Relaxed point defects in La8Si5ON14 (P-1)

Each is one defect in a periodic cell, named by the atoms that it adds and removes. Nearby atoms may have rearranged, and its site needn't be the most stable one. Unless it was free, the lattice is the bulk crystal's, which may come from another functional.

N in place of one Si atom (La32N57O4Si19, charge -6, atomic moments summing to 0.6 μB), loosely relaxed in r2SCAN:
112
Lattice="-11.497 0.0023 -0.0002 -5.5757 11.394 0.0148 -0.0016 -5.0963 -12.4745" pbc="T T T"
N -5.79 -1.394 -11.978
N -2.95 -1.127 -11.964
Si -6.983 2.635 -12.028
Si -12.748 2.697 -12.048
La -15.421 4.392 -11.996
La -9.652 4.451 -11.891
N -8.734 -1.268 -11.75
N -11.552 -1.63 -11.713
N -7.228 4.233 -11.42
La -4.288 1.097 -11.296
N -13.029 4.266 -11.346
La -10.013 1.149 -11.238
Si -12.306 5.8 -11.158
Si -6.557 5.77 -11.189
N -2.186 -4.448 -10.951
N -12.65 1.456 -10.857
N -7.936 -4.424 -10.842
N -6.906 1.474 -10.764
La -4.317 -3.415 -10.503
La -10.053 -3.33 -10.351
La -12.967 -0.799 -9.967
N -11.03 5.791 -9.976
La -7.159 -0.785 -9.894
N -5.387 5.713 -9.893
N -4.062 3.172 -9.66
N -9.85 3.177 -9.539
O -4.305 -0.153 -9.188
O -9.985 0.006 -9.075
La -13.172 3.132 -8.979
La -7.446 3.166 -8.908
Si -4.572 4.617 -8.838
Si -10.299 4.722 -8.739
N -5.69 -2.464 -8.59
N -2.878 -2.372 -8.509
N -11.454 -2.324 -8.489
La -7.098 6.99 -8.402
La -12.759 6.882 -8.321
N -8.7 -2.342 -8.216
Si -4.315 -1.528 -8.165
N -8.894 5.556 -8.183
Si -10.101 -1.333 -8.052
N -14.84 5.483 -7.905
N -11.624 4.419 -7.665
N -6.841 0.662 -7.529
N -13.114 1.005 -7.453
N -5.439 4.097 -7.39
La -4.542 1.452 -7.346
La -10.364 1.784 -7.231
N -8.318 2.775 -6.627
La -1.478 -1.355 -6.477
N -4.344 -1.007 -6.531
N -10.414 -0.744 -6.48
Si -3.916 4.551 -6.5
La -6.997 -1.519 -6.406
N -2.846 3.201 -6.228
Si -7.301 1.536 -6.117
La -15.673 7.634 -6.074
Si -13.295 1.835 -5.97
N -12.441 7.228 -5.96
La -9.708 7.216 -6.035
N -6.922 7.242 -5.969
La -7.237 4.647 -5.399
La -12.163 4.791 -5.277
N -9.699 4.872 -5.346
N -5.863 2.14 -5.158
N -11.73 2.193 -5.159
N -4.156 5.381 -5.032
N -7.884 0.617 -4.723
N -2.413 0.967 -4.56
Si -12.727 7.734 -4.333
Si -6.928 7.725 -4.316
N -14.196 8.624 -4.274
La -9.939 -0.704 -4.164
N -9.788 5.66 -4.185
La -4.221 -0.804 -4.134
N -8.322 8.673 -3.963
N -5.566 8.724 -3.973
N -11.457 8.794 -3.834
Si -6.794 1.618 -3.74
Si -12.565 1.71 -3.672
La -3.961 3.236 -3.618
La -9.868 3.393 -3.335
O -12.875 6.433 -3.29
O -6.776 6.386 -3.311
N -7.415 3.036 -2.929
N -13.007 3.159 -2.83
N -11.672 0.597 -2.701
N -5.885 0.595 -2.692
La -4.135 7.061 -2.599
La -9.942 7.149 -2.443
La -6.985 9.637 -1.962
La -12.69 9.723 -1.939
N -4.431 4.81 -1.736
N -9.251 -0.566 -1.644
N -3.528 -0.634 -1.617
Si -10.532 0.533 -1.367
Si -4.772 0.525 -1.37
N -10.311 4.897 -1.335
La -7.053 5.214 -1.264
La -12.833 5.208 -1.196
N -4.11 2.05 -1.052
N -9.927 2.077 -1.013
N -14.137 7.507 -0.579
La -7.471 1.92 -0.523
La -1.654 1.904 -0.526
Si -4.353 3.648 -0.458
N -8.369 7.436 -0.533
N -5.561 7.711 -0.549
N -11.312 7.908 -0.501
Si -10.155 3.606 -0.231
N -5.839 -0.047 -0.119
N -5.619 11.304 -0.095

La in place of one O atom (La33N56O3Si20, charge +1, atomic moments summing to 1.2 μB), loosely relaxed in r2SCAN:
112
Lattice="-11.497 0.0023 -0.0002 -5.5757 11.394 0.0148 -0.0016 -5.0963 -12.4745" pbc="T T T"
N -17.058 6.274 -12.459
N -5.713 -5.072 -12.431
Si -12.768 2.643 -12.107
N -5.746 -1.59 -12.038
N -8.664 -1.286 -11.994
Si -6.997 2.568 -12.009
La -9.664 4.338 -11.951
La -15.393 4.387 -11.96
N -11.483 -1.436 -11.903
N -2.939 -1.217 -11.887
La -10.197 0.988 -11.642
N -12.93 4.228 -11.438
N -7.175 4.205 -11.422
La -4.207 1.093 -11.317
Si -12.306 5.776 -11.12
Si -6.525 5.758 -11.139
N -12.738 1.454 -10.861
N -13.551 6.927 -10.827
N -7.771 6.881 -10.813
N -6.917 1.419 -10.71
La -4.321 -3.479 -10.564
La -10.085 -3.253 -10.482
La -6.981 -1.074 -10.195
La -12.962 -0.804 -9.947
N -11.195 5.712 -9.77
N -5.404 5.657 -9.791
N -9.627 3.332 -9.664
N -3.917 3.192 -9.575
O -4.345 -0.137 -9.186
La -8.778 1.071 -9.087
La -13.034 3.078 -9.035
La -7.247 3.603 -8.964
Si -4.429 4.649 -8.782
Si -10.261 4.666 -8.782
N -5.647 -2.52 -8.584
N -11.438 -2.447 -8.587
La -12.869 7.056 -8.363
N -2.895 -2.34 -8.266
N -8.652 -2.168 -8.296
La -7.041 7.102 -8.344
Si -4.363 -1.467 -8.149
Si -10.194 -1.345 -8.061
N -14.722 5.47 -7.787
N -8.989 5.473 -7.823
N -13.046 0.999 -7.369
N -7.082 1.057 -7.407
La -4.644 1.534 -7.362
N -11.12 4.075 -7.343
N -5.374 4.13 -7.346
La -10.567 1.437 -6.898
La -7.165 -1.309 -6.452
N -4.616 -0.905 -6.537
Si -9.603 4.515 -6.473
La -1.543 -1.346 -6.361
N -10.512 -1.088 -6.355
Si -3.883 4.541 -6.436
N -8.518 3.198 -6.185
N -2.858 3.182 -6.141
La -9.918 7.628 -6.092
N -12.484 7.222 -5.984
La -15.654 7.691 -6.041
Si -13.351 1.817 -5.901
Si -7.451 1.857 -5.95
N -6.698 7.235 -5.943
La -12.466 4.808 -5.218
N -5.933 2.247 -5.082
La -6.691 4.814 -5.138
N -11.781 2.225 -5.048
N -9.927 5.33 -4.999
N -4.188 5.348 -4.964
N -8.104 0.89 -4.633
N -2.425 0.913 -4.518
Si -12.703 7.743 -4.359
Si -6.961 7.754 -4.321
N -14.143 8.647 -4.16
N -8.406 8.672 -4.229
La -4.279 -0.743 -4.105
La -9.981 -0.793 -4.043
N -11.362 8.707 -3.902
N -5.638 8.691 -3.772
Si -6.82 1.68 -3.658
Si -12.602 1.655 -3.593
La -3.94 3.119 -3.49
La -9.704 3.197 -3.485
O -12.748 6.37 -3.371
O -7.085 6.386 -3.329
N -13.051 3.127 -2.786
N -7.36 3.123 -2.842
N -11.737 0.517 -2.64
N -5.961 0.6 -2.627
La -9.855 7.087 -2.59
La -4.162 7.055 -2.517
La -12.703 9.621 -1.96
La -6.996 9.619 -1.891
N -10.166 4.849 -1.65
N -4.351 4.773 -1.69
N -9.257 -0.617 -1.602
N -9.19 10.648 -1.642
Si -10.545 0.486 -1.352
Si -4.762 0.486 -1.333
La -12.89 5.158 -1.278
N -9.94 2.047 -1.17
La -7.051 5.121 -1.232
N -4.003 1.988 -1.099
La -7.505 1.773 -0.589
N -8.392 7.412 -0.551
N -14.152 7.504 -0.628
N -11.345 7.7 -0.623
La -1.61 1.908 -0.473
Si -10.095 3.587 -0.468
Si -4.285 3.571 -0.458
N -5.564 7.639 -0.506

La in place of one O atom (La33N56O3Si20, charge +3), loosely relaxed in r2SCAN:
112
Lattice="-11.497 0.0023 -0.0002 -5.5757 11.394 0.0148 -0.0016 -5.0963 -12.4745" pbc="T T T"
N -11.276 6.313 -12.41
N -5.778 -1.609 -12.119
Si -12.813 2.654 -12.116
Si -7.009 2.585 -12.013
La -9.66 4.333 -11.975
La -15.434 4.362 -11.986
N -11.525 -1.404 -11.91
N -2.977 -1.228 -11.864
N -8.723 -1.271 -11.825
La -10.297 1.037 -11.697
N -12.992 4.244 -11.469
N -7.209 4.197 -11.368
La -4.222 1.096 -11.329
Si -12.302 5.757 -11.126
Si -6.532 5.754 -11.135
N -12.749 1.477 -10.854
N -7.766 6.887 -10.819
N -13.48 6.968 -10.794
N -6.884 1.399 -10.739
La -4.281 -3.54 -10.594
La -10.051 -3.286 -10.484
La -6.862 -1.204 -10.192
La -12.979 -0.802 -9.958
N -11.175 5.58 -9.798
N -5.425 5.655 -9.78
N -3.953 3.185 -9.577
N -9.709 3.066 -9.476
O -4.399 -0.163 -9.196
La -8.596 0.99 -9.193
La -13.113 3.118 -9.049
La -7.218 3.661 -8.898
Si -10.281 4.569 -8.754
Si -4.44 4.652 -8.785
N -5.576 -2.602 -8.571
N -11.393 -2.498 -8.549
N -8.605 -2.04 -8.375
La -12.814 7.003 -8.35
La -7.052 7.122 -8.332
N -2.847 -2.288 -8.228
Si -4.348 -1.476 -8.136
Si -10.197 -1.341 -8.112
N -8.968 5.392 -7.873
N -14.72 5.462 -7.809
N -13.026 1.024 -7.394
N -7.164 1.085 -7.406
La -4.652 1.522 -7.35
N -11.141 4.112 -7.29
N -5.379 4.123 -7.339
La -10.583 1.546 -6.97
N -4.65 -0.888 -6.539
La -7.189 -1.321 -6.413
La -1.503 -1.311 -6.355
N -10.398 -0.914 -6.437
Si -9.595 4.541 -6.447
Si -3.879 4.543 -6.445
N -8.538 3.208 -6.141
N -2.864 3.177 -6.148
La -9.917 7.66 -6.075
N -12.531 7.239 -5.988
La -15.67 7.677 -6.027
Si -13.342 1.823 -5.916
Si -7.476 1.867 -5.917
N -6.717 7.198 -5.949
La -12.472 4.811 -5.191
N -11.756 2.219 -5.077
N -5.935 2.237 -5.086
La -6.681 4.816 -5.1
N -9.906 5.376 -4.986
N -4.175 5.364 -4.979
N -8.1 0.889 -4.605
N -2.399 0.902 -4.536
Si -12.715 7.749 -4.356
Si -6.968 7.76 -4.344
N -14.148 8.665 -4.157
N -8.408 8.682 -4.227
La -9.973 -0.764 -4.051
La -4.276 -0.736 -4.111
N -11.362 8.716 -3.936
N -5.635 8.728 -3.871
Si -12.582 1.663 -3.614
Si -6.813 1.683 -3.645
La -3.924 3.11 -3.5
La -9.707 3.197 -3.451
O -12.739 6.385 -3.362
O -7.053 6.423 -3.303
N -13.03 3.139 -2.816
N -7.36 3.129 -2.832
N -11.715 0.547 -2.639
N -5.953 0.6 -2.62
La -9.866 7.09 -2.607
La -4.188 7.058 -2.532
La -12.717 9.634 -1.975
La -6.995 9.632 -1.935
N -4.314 4.769 -1.705
N -9.258 -0.609 -1.604
N -10.098 4.85 -1.611
N -9.203 10.607 -1.626
Si -10.538 0.495 -1.339
Si -4.752 0.475 -1.334
La -12.943 5.156 -1.29
La -7.096 5.135 -1.212
N -3.976 1.968 -1.101
N -9.929 2.054 -1.098
La -7.494 1.758 -0.6
N -14.188 7.481 -0.636
N -11.381 7.718 -0.63
La -1.585 1.922 -0.48
Si -4.285 3.557 -0.48
N -8.423 7.426 -0.523
N -5.596 7.671 -0.535
Si -10.096 3.601 -0.41
N -5.574 11.349 0.009

La in place of one O atom (La33N56O3Si20, charge +5), loosely relaxed in r2SCAN:
112
Lattice="-11.497 0.0023 -0.0002 -5.5757 11.394 0.0148 -0.0016 -5.0963 -12.4745" pbc="T T T"
N -17.05 6.292 -12.425
N -11.279 6.306 -12.421
N -5.804 -1.55 -12.139
Si -12.793 2.651 -12.1
N -11.559 -1.404 -11.957
Si -7.056 2.599 -12.006
La -15.429 4.365 -11.964
La -9.658 4.379 -11.991
N -3.002 -1.212 -11.884
La -10.217 1.122 -11.861
N -8.763 -1.254 -11.753
N -13.004 4.242 -11.469
N -7.22 4.212 -11.376
La -4.237 1.103 -11.318
Si -12.3 5.748 -11.131
Si -6.534 5.759 -11.118
N -12.647 1.476 -10.835
N -7.768 6.896 -10.796
N -13.46 6.974 -10.793
N -7.095 1.444 -10.684
La -4.284 -3.563 -10.585
La -10.055 -3.335 -10.582
La -6.836 -1.238 -10.195
La -13.036 -0.806 -10.042
N -11.157 5.55 -9.811
N -5.426 5.655 -9.766
N -3.971 3.159 -9.58
N -9.723 3.004 -9.381
La -8.731 0.822 -9.262
O -4.434 -0.177 -9.216
La -13.101 3.109 -9.032
La -7.264 3.607 -8.9
Si -4.455 4.631 -8.783
N -11.423 -2.325 -8.705
Si -10.274 4.557 -8.736
N -5.578 -2.622 -8.543
N -8.579 -2.082 -8.422
La -12.812 6.957 -8.346
La -7.03 7.122 -8.314
N -2.85 -2.281 -8.199
Si -4.358 -1.472 -8.137
Si -10.121 -1.684 -7.919
N -8.95 5.409 -7.88
N -14.718 5.426 -7.808
N -7.339 1.133 -7.463
N -12.929 1.032 -7.402
La -4.686 1.533 -7.371
N -5.383 4.093 -7.335
N -11.136 4.167 -7.254
La -10.512 1.675 -6.865
N -4.69 -0.847 -6.559
N -10.318 -0.816 -6.519
Si -3.871 4.486 -6.462
La -7.157 -1.312 -6.373
La -1.488 -1.265 -6.38
Si -9.586 4.613 -6.424
N -2.868 3.126 -6.175
N -8.559 3.261 -6.064
La -9.928 7.695 -6.112
N -6.633 7.181 -5.962
N -12.645 7.258 -5.978
Si -13.317 1.81 -5.929
Si -7.513 1.882 -5.928
La -15.562 7.503 -5.829
La -12.482 4.811 -5.171
N -5.954 2.199 -5.125
N -11.749 2.261 -5.052
La -6.677 4.804 -5.095
N -4.13 5.295 -4.971
N -9.9 5.453 -4.971
N -8.13 0.89 -4.619
N -2.346 0.863 -4.561
Si -6.943 7.77 -4.376
Si -12.703 7.757 -4.335
N -8.384 8.701 -4.289
La -4.259 -0.713 -4.125
La -9.973 -0.777 -4.017
N -14.142 8.643 -4.045
N -11.351 8.755 -4.013
N -5.613 8.733 -3.874
Si -6.823 1.67 -3.667
Si -12.577 1.663 -3.607
La -3.939 3.09 -3.496
La -9.696 3.209 -3.429
O -12.63 6.395 -3.349
O -7.058 6.443 -3.32
N -13.062 3.127 -2.809
N -7.337 3.127 -2.849
La -9.867 7.096 -2.708
N -11.699 0.563 -2.625
N -5.958 0.593 -2.637
La -4.2 7.075 -2.434
La -12.711 9.646 -1.969
La -7.009 9.631 -1.945
N -4.328 4.77 -1.735
N -9.274 -0.623 -1.604
N -10.049 4.863 -1.606
N -9.183 10.64 -1.631
Si -10.531 0.505 -1.323
Si -4.762 0.48 -1.345
La -12.944 5.144 -1.289
La -7.092 5.148 -1.254
N -4.016 1.98 -1.092
N -9.886 2.055 -1.066
N -11.392 7.767 -0.673
La -7.459 1.777 -0.611
N -14.193 7.435 -0.574
N -8.421 7.488 -0.593
La -1.617 1.901 -0.5
Si -4.308 3.575 -0.496
N -5.609 7.6 -0.464
Si -10.098 3.612 -0.396

La in place of one O atom (La33N56O3Si20, charge -1), loosely relaxed in r2SCAN:
112
Lattice="-11.497 0.0023 -0.0002 -5.5757 11.394 0.0148 -0.0016 -5.0963 -12.4745" pbc="T T T"
N -5.709 -5.072 -12.436
N -8.636 -1.267 -12.097
Si -12.774 2.657 -12.12
N -5.737 -1.609 -12.035
Si -6.964 2.562 -12.007
N -11.471 -1.43 -11.898
N -2.931 -1.23 -11.881
La -9.648 4.322 -11.941
La -15.385 4.404 -11.947
La -10.244 0.964 -11.53
N -12.912 4.233 -11.421
N -7.162 4.192 -11.405
La -4.201 1.11 -11.307
Si -6.519 5.745 -11.13
Si -12.295 5.787 -11.116
N -12.805 1.453 -10.894
N -13.548 6.931 -10.834
N -7.763 6.876 -10.814
N -6.81 1.397 -10.737
La -4.317 -3.464 -10.56
La -10.069 -3.195 -10.445
La -7.034 -1.05 -10.23
La -12.963 -0.795 -9.923
N -11.184 5.747 -9.763
N -5.369 5.681 -9.804
N -9.614 3.384 -9.692
N -3.904 3.198 -9.568
O -4.294 -0.134 -9.182
La -8.862 0.949 -9.103
La -12.991 3.047 -9.039
La -7.28 3.493 -8.949
Si -10.248 4.685 -8.785
Si -4.43 4.652 -8.779
N -5.679 -2.482 -8.595
N -11.48 -2.442 -8.558
La -12.876 7.058 -8.365
N -2.922 -2.376 -8.277
N -8.701 -2.251 -8.275
La -7.038 7.071 -8.346
Si -4.369 -1.467 -8.152
Si -10.206 -1.339 -8.029
N -14.719 5.474 -7.778
N -8.995 5.488 -7.798
N -13.072 0.986 -7.369
N -7.032 1.135 -7.426
La -4.623 1.542 -7.368
N -11.116 4.071 -7.355
N -5.374 4.145 -7.342
La -10.547 1.401 -6.933
La -7.19 -1.253 -6.532
N -4.613 -0.91 -6.537
Si -9.613 4.511 -6.47
La -1.549 -1.374 -6.367
Si -3.882 4.543 -6.432
N -10.559 -1.173 -6.307
N -8.516 3.213 -6.147
N -2.854 3.183 -6.133
La -9.927 7.627 -6.08
La -15.654 7.703 -6.064
Si -7.433 1.877 -5.957
N -12.465 7.223 -5.979
Si -13.344 1.813 -5.901
N -6.694 7.242 -5.934
La -12.472 4.807 -5.218
N -11.786 2.227 -5.051
N -5.921 2.27 -5.067
La -6.69 4.819 -5.142
N -9.952 5.327 -5
N -4.187 5.341 -4.955
N -8.076 0.876 -4.656
N -2.433 0.919 -4.513
Si -12.704 7.752 -4.361
Si -6.961 7.754 -4.309
N -14.143 8.658 -4.169
N -8.408 8.669 -4.229
La -4.278 -0.752 -4.106
La -9.987 -0.786 -4.048
N -11.36 8.693 -3.871
Si -6.815 1.681 -3.661
N -5.647 8.682 -3.727
Si -12.603 1.659 -3.596
La -3.932 3.123 -3.486
La -9.717 3.184 -3.509
O -12.781 6.373 -3.377
O -7.104 6.377 -3.333
N -13.051 3.126 -2.78
N -7.373 3.113 -2.843
N -11.737 0.516 -2.65
N -5.952 0.603 -2.63
La -9.854 7.091 -2.54
La -4.151 7.063 -2.523
La -12.7 9.621 -1.964
La -6.98 9.619 -1.867
N -10.223 4.831 -1.712
N -4.344 4.776 -1.678
N -9.186 10.65 -1.65
N -9.247 -0.597 -1.599
Si -10.552 0.486 -1.356
Si -4.756 0.486 -1.333
La -12.871 5.169 -1.264
N -9.968 2.051 -1.174
La -7.052 5.119 -1.223
N -3.992 1.987 -1.105
N -14.146 7.562 -0.661
La -7.528 1.765 -0.605
N -11.345 7.707 -0.62
La -1.602 1.912 -0.465
Si -10.104 3.607 -0.499
Si -4.279 3.568 -0.453
N -8.364 7.404 -0.542
N -5.54 7.679 -0.522
N -5.581 11.341 -0.008

La in place of one O atom (La33N56O3Si20, charge -3), loosely relaxed in r2SCAN:
112
Lattice="-11.497 0.0023 -0.0002 -5.5757 11.394 0.0148 -0.0016 -5.0963 -12.4745" pbc="T T T"
N -5.684 -5.047 -12.418
N -5.726 -1.657 -12.061
N -8.628 -1.277 -12.113
Si -12.769 2.656 -12.118
Si -6.954 2.559 -12.006
N -11.466 -1.43 -11.899
N -2.923 -1.245 -11.873
La -9.653 4.318 -11.942
La -15.382 4.402 -11.948
La -10.226 0.968 -11.511
N -12.899 4.246 -11.451
N -7.186 4.174 -11.376
La -4.199 1.103 -11.304
Si -6.523 5.723 -11.129
Si -12.287 5.796 -11.117
N -12.807 1.453 -10.896
N -6.775 1.349 -10.788
N -13.542 6.934 -10.833
N -7.758 6.866 -10.821
La -4.306 -3.453 -10.558
La -10.088 -3.234 -10.429
La -7.017 -1.08 -10.261
La -12.915 -0.796 -9.91
N -5.344 5.67 -9.832
N -11.192 5.756 -9.759
N -9.694 3.355 -9.697
N -3.904 3.186 -9.573
O -4.327 -0.129 -9.183
La -8.812 0.936 -9.114
La -12.988 3.056 -9.02
La -7.337 3.503 -8.889
Si -4.429 4.639 -8.788
Si -10.276 4.677 -8.783
N -5.656 -2.504 -8.602
N -11.434 -2.525 -8.53
La -12.867 7.069 -8.355
N -2.893 -2.339 -8.318
N -8.683 -2.204 -8.349
La -7.044 7.047 -8.341
Si -4.363 -1.466 -8.156
Si -10.228 -1.327 -8.046
N -14.691 5.44 -7.797
N -8.995 5.446 -7.818
N -13.175 1.03 -7.392
N -7.03 1.196 -7.418
La -4.618 1.548 -7.369
N -11.151 4.119 -7.341
N -5.376 4.172 -7.342
La -10.603 1.403 -7.031
La -7.276 -1.225 -6.568
N -4.603 -0.932 -6.534
Si -9.627 4.515 -6.464
La -1.507 -1.351 -6.431
Si -3.887 4.567 -6.43
N -10.441 -1.237 -6.289
N -8.537 3.221 -6.089
N -2.879 3.204 -6.081
La -15.697 7.743 -6.101
La -9.924 7.659 -6.058
N -12.51 7.264 -5.971
Si -13.374 1.825 -5.901
Si -7.45 1.886 -5.931
N -6.793 7.257 -5.931
La -12.486 4.822 -5.217
N -11.8 2.22 -5.079
N -5.917 2.278 -5.054
La -6.695 4.829 -5.135
N -9.963 5.341 -4.995
N -4.18 5.366 -4.949
N -8.051 0.875 -4.617
N -2.445 0.932 -4.5
Si -12.705 7.761 -4.339
Si -6.984 7.767 -4.302
La -9.961 -0.781 -4.064
La -4.284 -0.748 -4.114
N -8.427 8.668 -4.138
N -14.126 8.652 -4.039
N -11.336 8.674 -3.86
N -5.645 8.679 -3.753
Si -12.599 1.664 -3.609
Si -6.798 1.69 -3.644
La -3.938 3.141 -3.508
La -9.722 3.18 -3.522
O -12.755 6.36 -3.373
O -7.087 6.378 -3.324
N -13.026 3.134 -2.787
N -7.365 3.118 -2.824
N -11.731 0.515 -2.665
N -5.941 0.608 -2.613
La -9.853 7.08 -2.537
La -4.148 7.07 -2.542
La -12.709 9.606 -1.969
La -6.99 9.608 -1.882
N -10.223 4.814 -1.719
N -4.33 4.783 -1.664
N -9.24 -0.59 -1.591
N -9.181 10.647 -1.642
Si -10.56 0.474 -1.361
Si -4.739 0.491 -1.328
La -12.856 5.166 -1.267
N -9.986 2.04 -1.168
La -7.033 5.106 -1.217
N -3.956 1.986 -1.126
N -14.14 7.559 -0.662
La -7.538 1.748 -0.612
N -11.338 7.689 -0.613
La -1.582 1.908 -0.466
Si -10.102 3.6 -0.498
Si -4.261 3.557 -0.458
N -8.355 7.404 -0.543
N -5.53 7.718 -0.524
N -5.604 11.304 -0.032

La in place of one O atom (La33N56O3Si20, charge +2, atomic moments summing to 0.6 μB), loosely relaxed in r2SCAN:
112
Lattice="-11.497 0.0023 -0.0002 -5.5757 11.394 0.0148 -0.0016 -5.0963 -12.4745" pbc="T T T"
N -5.7 -5.069 -12.413
N -5.754 -1.619 -12.072
Si -12.784 2.632 -12.105
N -8.67 -1.32 -11.986
Si -7.01 2.58 -12.006
La -9.684 4.309 -11.958
La -15.415 4.364 -11.971
N -11.487 -1.43 -11.899
N -2.954 -1.227 -11.881
La -10.223 0.971 -11.632
N -12.954 4.23 -11.467
N -7.222 4.188 -11.354
La -4.228 1.08 -11.325
Si -6.541 5.741 -11.135
Si -12.308 5.763 -11.122
N -6.916 1.377 -10.752
N -12.743 1.458 -10.841
N -13.53 6.935 -10.813
N -7.763 6.893 -10.819
La -4.304 -3.508 -10.582
La -10.09 -3.304 -10.495
La -6.977 -1.168 -10.217
La -12.979 -0.807 -9.961
N -11.195 5.637 -9.778
N -5.407 5.668 -9.796
N -3.939 3.19 -9.574
N -9.736 3.151 -9.538
O -4.363 -0.14 -9.19
La -8.611 1.026 -9.129
La -13.092 3.112 -9.051
La -7.276 3.667 -8.863
Si -10.291 4.612 -8.757
Si -4.443 4.654 -8.787
N -5.613 -2.555 -8.574
N -11.416 -2.476 -8.554
La -12.838 7.026 -8.354
N -8.628 -2.144 -8.318
La -7.05 7.117 -8.34
N -2.866 -2.303 -8.245
Si -4.356 -1.464 -8.145
Si -10.184 -1.346 -8.129
N -8.982 5.432 -7.859
N -14.725 5.472 -7.806
N -13.036 1.031 -7.394
N -7.097 1.068 -7.356
La -4.65 1.533 -7.35
N -11.134 4.12 -7.289
N -5.377 4.137 -7.336
La -10.575 1.562 -6.973
N -10.398 -0.902 -6.453
N -4.622 -0.893 -6.535
La -7.165 -1.317 -6.445
La -1.51 -1.306 -6.369
Si -9.59 4.552 -6.449
Si -3.876 4.555 -6.443
N -8.512 3.225 -6.167
N -2.857 3.192 -6.14
La -9.911 7.66 -6.073
N -12.502 7.226 -5.982
N -6.713 7.209 -5.952
La -15.662 7.691 -6.038
Si -13.343 1.83 -5.916
Si -7.456 1.878 -5.903
La -12.467 4.819 -5.191
N -11.759 2.216 -5.073
N -5.925 2.257 -5.058
La -6.671 4.832 -5.095
N -9.899 5.371 -4.981
N -4.171 5.374 -4.974
N -8.108 0.923 -4.587
N -2.413 0.912 -4.541
Si -12.708 7.75 -4.358
Si -6.959 7.77 -4.346
N -14.143 8.663 -4.166
N -8.401 8.69 -4.23
La -9.966 -0.762 -4.067
La -4.277 -0.733 -4.101
N -11.361 8.715 -3.918
N -5.622 8.728 -3.869
Si -12.589 1.652 -3.614
Si -6.811 1.695 -3.629
La -3.919 3.117 -3.498
La -9.704 3.196 -3.478
O -12.75 6.387 -3.358
O -7.045 6.433 -3.304
N -13.031 3.127 -2.809
N -7.358 3.139 -2.82
N -11.74 0.506 -2.659
N -5.96 0.598 -2.61
La -9.861 7.087 -2.582
La -4.177 7.06 -2.522
La -12.712 9.618 -1.965
La -7.004 9.615 -1.922
N -4.335 4.771 -1.695
N -9.265 -0.629 -1.613
N -10.149 4.837 -1.649
N -9.206 10.611 -1.624
Si -10.56 0.464 -1.362
Si -4.755 0.476 -1.325
La -12.903 5.157 -1.282
N -9.97 2.028 -1.154
La -7.074 5.117 -1.215
N -3.977 1.972 -1.11
La -7.524 1.743 -0.606
N -14.167 7.475 -0.625
N -11.356 7.677 -0.613
La -1.592 1.909 -0.483
Si -10.1 3.575 -0.465
Si -4.284 3.556 -0.473
N -8.412 7.418 -0.532
N -5.582 7.682 -0.514
N -5.592 11.319 -0.01

La in place of one O atom (La33N56O3Si20, charge +4, atomic moments summing to 0.5 μB), relaxed in r2SCAN:
112
Lattice="-11.497 0.0023 -0.0002 -5.5757 11.394 0.0148 -0.0016 -5.0963 -12.4745" pbc="T T T"
N -11.271 6.313 -12.41
N -5.57 6.266 -12.45
N -5.793 -1.604 -12.152
Si -12.822 2.658 -12.114
Si -7.02 2.595 -12.007
La -9.656 4.338 -11.981
La -15.437 4.368 -11.98
N -11.536 -1.379 -11.925
N -2.993 -1.232 -11.863
N -8.732 -1.253 -11.801
La -10.316 1.067 -11.746
N -13.002 4.249 -11.475
N -7.215 4.204 -11.357
La -4.238 1.104 -11.321
Si -12.299 5.753 -11.129
Si -6.534 5.758 -11.124
N -12.733 1.478 -10.852
N -7.76 6.9 -10.807
N -13.464 6.977 -10.788
N -6.893 1.407 -10.729
La -4.28 -3.563 -10.599
La -10.049 -3.306 -10.533
La -6.83 -1.245 -10.205
La -13.018 -0.806 -9.988
N -11.17 5.553 -9.802
N -5.425 5.662 -9.771
N -3.959 3.18 -9.58
N -9.705 3.024 -9.432
La -8.595 0.912 -9.259
O -4.404 -0.178 -9.206
La -13.115 3.112 -9.045
La -7.237 3.649 -8.882
Si -4.445 4.648 -8.785
Si -10.276 4.552 -8.748
N -5.572 -2.622 -8.559
N -11.409 -2.437 -8.62
N -8.588 -2.001 -8.428
La -12.806 6.978 -8.349
La -7.047 7.121 -8.316
N -2.847 -2.286 -8.192
Si -4.354 -1.479 -8.132
Si -10.162 -1.483 -8.029
N -8.958 5.391 -7.881
N -14.719 5.45 -7.807
N -12.988 1.024 -7.401
N -7.233 1.122 -7.435
La -4.67 1.528 -7.368
N -11.138 4.132 -7.276
N -5.38 4.113 -7.337
La -10.551 1.604 -6.949
N -10.365 -0.874 -6.465
N -4.686 -0.867 -6.549
Si -3.875 4.519 -6.452
La -7.178 -1.308 -6.39
La -1.495 -1.291 -6.354
Si -9.591 4.572 -6.436
N -2.864 3.156 -6.159
N -8.55 3.233 -6.096
La -9.928 7.677 -6.083
N -12.591 7.254 -5.988
Si -13.328 1.817 -5.925
Si -7.49 1.878 -5.92
N -6.679 7.18 -5.948
La -15.625 7.591 -5.923
La -12.476 4.812 -5.184
N -11.746 2.23 -5.075
N -5.942 2.229 -5.099
La -6.681 4.808 -5.082
N -4.155 5.336 -4.976
N -9.911 5.412 -4.981
N -8.099 0.874 -4.619
N -2.374 0.884 -4.549
Si -6.962 7.764 -4.356
Si -12.715 7.754 -4.347
N -8.401 8.691 -4.256
La -4.27 -0.726 -4.118
N -14.15 8.658 -4.109
La -9.972 -0.765 -4.032
N -11.36 8.731 -3.966
N -5.628 8.734 -3.882
Si -6.815 1.674 -3.654
Si -12.575 1.662 -3.616
La -3.924 3.095 -3.501
La -9.707 3.207 -3.443
O -12.701 6.389 -3.358
O -7.061 6.437 -3.299
N -13.036 3.138 -2.823
N -7.359 3.12 -2.839
N -11.707 0.556 -2.633
N -5.952 0.596 -2.623
La -9.866 7.09 -2.637
La -4.202 7.067 -2.487
La -12.719 9.639 -1.975
La -6.995 9.633 -1.94
N -4.302 4.767 -1.717
N -9.259 -0.602 -1.604
N -10.076 4.859 -1.613
N -9.201 10.605 -1.628
Si -10.537 0.502 -1.331
Si -4.75 0.472 -1.337
La -12.962 5.153 -1.296
La -7.12 5.141 -1.211
N -3.975 1.965 -1.103
N -9.923 2.058 -1.07
La -7.483 1.759 -0.614
N -14.202 7.47 -0.617
N -11.398 7.732 -0.649
La -1.587 1.922 -0.488
Si -4.291 3.556 -0.491
N -8.431 7.44 -0.523
N -5.606 7.672 -0.525
Si -10.094 3.616 -0.404
